Relaxed point defects in PdSiSe3 (C2/m)

Each is one defect in a periodic cell, named by the atoms that it adds and removes. Nearby atoms may have rearranged, and its site needn't be the most stable one. Unless it was free, the lattice is the bulk crystal's, which may come from another functional.

One interstitial As atom (AsPd10Se30Si10, charge -3), relaxed in r2SCAN+rVV10:
51
Lattice="-2.8211 0 9.055 7.3011 -8.9466 0.2147 7.3011 8.9466 0.2147" pbc="T T T"
Se 5.322 -5.369 0.526
Se 5.334 -1.794 0.537
Se 5.331 5.367 0.496
Se 5.502 1.844 0.607
Se 12.797 -0.056 0.83
Si 5.473 -7.197 1.949
Si 5.478 0.052 1.949
Si 5.453 -3.584 1.971
Si 5.464 3.802 2.223
Si 5.458 6.954 2.222
Se 7.796 3.515 2.788
Se 7.805 7.212 2.779
Se 7.554 -7.122 2.881
Se 7.569 -3.579 2.883
Se 7.556 -0.031 2.888
Se 3.336 3.061 3.054
Se 10.605 -1.281 3.268
Se 3.663 -3.577 3.411
Se 3.681 -0.1 3.368
Se 10.973 1.891 3.585
Pd 10.193 -3.582 3.942
As 5.331 5.386 4.012
Pd 0.354 -0.001 4.296
Pd 7.865 5.365 4.438
Pd 7.663 1.789 4.524
Pd 7.626 -5.355 4.572
Pd 7.63 -1.803 4.575
Pd 4.163 1.727 4.918
Pd 4.29 -5.345 5.002
Pd 4.289 -1.813 5.007
Pd 11.457 0.054 5.129
Se 0.85 -1.768 5.923
Se 0.855 1.791 5.94
Se 8.183 -3.581 6.207
Se 8.15 -0.004 6.161
Se 8.157 3.555 6.151
Se 4.215 3.555 6.557
Se 4.212 7.186 6.571
Se 4.289 -7.158 6.67
Se 4.278 -3.583 6.713
Se 4.275 -0.001 6.685
Si 6.239 3.539 7.458
Si 6.241 7.181 7.46
Si 6.37 -7.164 7.571
Si 6.371 -3.584 7.595
Si 6.358 -0.009 7.572
Se -0.656 -0.012 8.747
Se 6.47 5.364 8.887
Se 6.553 -5.378 9.026
Se 6.564 -1.79 9.028
Se 6.63 1.796 8.956

One interstitial As atom (AsPd10Se30Si10, charge -1), loosely relaxed in r2SCAN+rVV10:
51
Lattice="-2.8211 0 9.055 7.3011 -8.9466 0.2147 7.3011 8.9466 0.2147" pbc="T T T"
Se 5.255 -5.407 0.534
Se 5.275 -1.784 0.532
Se 5.267 1.84 0.529
Se 5.381 5.397 0.533
Se 12.692 -0.01 0.742
Si 6.08 7.172 1.842
Si 5.524 -3.593 1.944
Si 5.544 0.038 1.939
Si 5.577 -7.175 1.984
Si 5.569 3.621 1.984
Se 1 -1.797 2.418
Se 7.711 -7.172 2.786
Se 7.629 -3.602 2.779
Se 7.648 0.021 2.777
Se 7.699 3.584 2.8
Se 3.773 -3.598 3.411
Se 3.798 0.033 3.408
Se 3.782 3.64 3.426
Se 11.09 1.733 3.641
Se 10.259 -1.801 3.866
As 5.574 7.176 4.046
Pd 0.396 -0.056 4.2
Pd 7.486 -1.792 4.445
Pd 7.685 5.418 4.425
Pd 7.553 -5.391 4.463
Pd 7.568 1.796 4.475
Pd 4.222 -5.384 5.025
Pd 4.223 -1.784 5.013
Pd 4.225 1.814 5.023
Pd 4.095 5.392 5.126
Pd 11.378 -0.018 5.344
Se 0.839 -1.79 5.894
Se 0.727 1.768 5.851
Se 7.918 -3.579 6.084
Se 7.936 -0.02 6.086
Se 8.046 3.596 6.059
Se 4.063 -3.58 6.691
Se 4.074 0.014 6.694
Se 4.099 3.547 6.748
Se 4.08 -7.117 6.753
Se 4.078 7.158 6.84
Si 6.231 -7.15 7.505
Si 6.183 -0.009 7.547
Si 6.249 3.547 7.492
Si 6.287 7.143 7.517
Si 6.172 -3.586 7.554
Se -0.736 0.009 8.713
Se 6.575 5.34 8.924
Se 6.495 -5.373 8.97
Se 6.473 -1.791 8.981
Se 6.523 1.784 8.958

One interstitial As atom (AsPd10Se30Si10, charge +1), loosely relaxed in r2SCAN+rVV10:
51
Lattice="-2.8211 0 9.055 7.3011 -8.9466 0.2147 7.3011 8.9466 0.2147" pbc="T T T"
Se 5.323 1.605 0.442
Se 5.319 -1.858 0.51
Se 5.234 -5.335 0.574
Se 12.433 0.123 0.812
As 11.068 -3.259 1.32
Si 5.735 3.412 1.744
Si 5.46 -0.091 1.949
Si 5.451 -7.071 2.041
Si 5.437 -3.574 2.011
Si 12.354 -1.535 2.37
Se 7.581 -7.175 2.838
Se 7.739 3.5 2.804
Se 7.226 7.075 2.802
Se 7.542 -3.611 2.9
Se 7.546 -0.048 2.872
Se 3.87 3.789 3.137
Se 3.654 0.046 3.32
Se 3.629 -3.507 3.41
Se 10.983 1.903 3.713
Se 10.689 -1.501 3.899
Pd 0.146 -0.054 4.254
Pd 7.582 -5.42 4.543
Pd 7.645 1.763 4.514
Pd 7.485 5.303 4.475
Pd 7.551 -1.822 4.563
Pd 4.455 1.857 4.797
Pd 4.242 5.51 4.945
Pd 4.193 -1.696 4.966
Pd 4.183 -5.244 5.061
Pd 11.37 0.174 5.431
Se 0.651 -1.833 5.845
Se 0.791 1.692 5.872
Se 8.088 -3.616 6.147
Se 8.167 -0.017 6.141
Se 8.259 3.587 6.076
Se 4.418 3.604 6.45
Se 4.267 0.129 6.56
Se 4.15 -3.442 6.696
Se 4.083 7.183 6.749
Se 4.188 -6.975 6.819
Si 6.318 -7.186 7.533
Si 6.261 -3.639 7.498
Si 6.361 0.097 7.481
Si 6.457 3.605 7.476
Si 6.223 7.149 7.553
Se -0.85 -0.017 8.771
Se 6.423 -1.783 8.949
Se 6.507 -5.383 8.976
Se 6.511 1.842 8.951
Se 6.531 5.355 8.961
Se 2.974 4.965 9.12

One interstitial As atom (AsPd10Se30Si10, charge -2, atomic moments summing to 0.6 μB), loosely relaxed in r2SCAN+rVV10:
51
Lattice="-2.8211 0 9.055 7.3011 -8.9466 0.2147 7.3011 8.9466 0.2147" pbc="T T T"
Se 5.328 -5.371 0.53
Se 5.339 -1.788 0.52
Se 5.349 5.359 0.464
Se 5.53 1.852 0.594
Se 12.81 -0.048 0.785
Si 5.501 0.045 1.942
Si 5.483 -7.197 1.952
Si 5.432 -3.573 1.966
Si 5.484 6.989 2.1
Si 5.483 3.795 2.17
Se 7.763 3.526 2.824
Se 7.737 7.199 2.813
Se 7.561 -7.132 2.901
Se 7.54 -3.581 2.895
Se 7.575 -0.027 2.906
Se 3.376 3.089 3.045
Se 10.691 -1.345 3.286
Se 3.687 -0.099 3.348
Se 3.647 -3.577 3.413
Se 10.972 1.878 3.574
Pd 10.121 -3.599 3.969
As 5.259 5.382 4.056
Pd 0.333 -0.004 4.328
Pd 7.805 5.361 4.481
Pd 7.625 -5.357 4.586
Pd 7.634 -1.804 4.589
Pd 7.651 1.788 4.551
Pd 4.201 1.725 4.888
Pd 4.277 -5.352 4.998
Pd 4.28 -1.809 4.999
Pd 11.479 0.053 5.131
Se 0.85 -1.778 5.947
Se 0.874 1.786 5.946
Se 8.175 -3.582 6.22
Se 8.172 -0.004 6.169
Se 8.184 3.566 6.161
Se 4.296 3.59 6.468
Se 4.236 7.19 6.578
Se 4.278 -7.162 6.664
Se 4.252 -3.583 6.697
Se 4.271 0.013 6.666
Si 6.282 3.547 7.483
Si 6.258 7.188 7.5
Si 6.37 -7.181 7.566
Si 6.344 -3.589 7.586
Si 6.357 0.001 7.56
Se -0.673 -0.004 8.779
Se 6.469 5.365 8.919
Se 6.525 -5.387 9.012
Se 6.53 -1.784 9.012
Se 6.609 1.796 8.969

One interstitial As atom (AsPd10Se30Si10, atomic moments summing to 0.6 μB), loosely relaxed in r2SCAN+rVV10:
51
Lattice="-2.8211 0 9.055 7.3011 -8.9466 0.2147 7.3011 8.9466 0.2147" pbc="T T T"
Se 5.259 -1.78 0.518
Se 5.245 1.84 0.549
Se 5.245 -5.4 0.556
Se 5.338 5.403 0.554
Se 12.667 -0.005 0.743
Si 6.078 7.183 1.82
Si 5.506 -3.573 1.947
Si 5.518 0.026 1.944
Si 5.552 -7.178 1.993
Si 5.54 3.622 1.998
Se 0.982 -1.794 2.404
Se 7.694 -7.154 2.772
Se 7.612 -3.596 2.781
Se 7.624 0.028 2.774
Se 7.68 3.587 2.782
Se 3.761 -3.598 3.418
Se 3.777 0.02 3.42
Se 3.741 3.61 3.433
Se 11.047 1.745 3.638
Se 10.34 -1.832 3.851
As 5.564 7.189 4.048
Pd 0.434 -0.048 4.182
Pd 7.515 -1.783 4.445
Pd 7.712 5.427 4.404
Pd 7.55 -5.382 4.464
Pd 7.563 1.807 4.465
Pd 4.223 -5.385 5.024
Pd 4.218 -1.791 5.021
Pd 4.228 1.797 5.027
Pd 4.044 5.37 5.133
Pd 11.31 -0.026 5.344
Se 0.732 1.771 5.843
Se 0.84 -1.786 5.891
Se 8.054 3.605 6.05
Se 7.951 -3.575 6.078
Se 7.967 -0.005 6.072
Se 4.112 -7.121 6.747
Se 4.087 -3.587 6.694
Se 4.102 0.005 6.701
Se 4.14 3.529 6.755
Se 4.068 7.144 6.864
Si 6.257 -7.159 7.513
Si 6.2 -3.582 7.542
Si 6.217 -0.013 7.539
Si 6.286 3.554 7.508
Si 6.291 7.148 7.528
Se -0.734 0.005 8.726
Se 6.582 5.35 8.933
Se 6.508 -5.373 8.959
Se 6.494 -1.792 8.972
Se 6.549 1.779 8.954
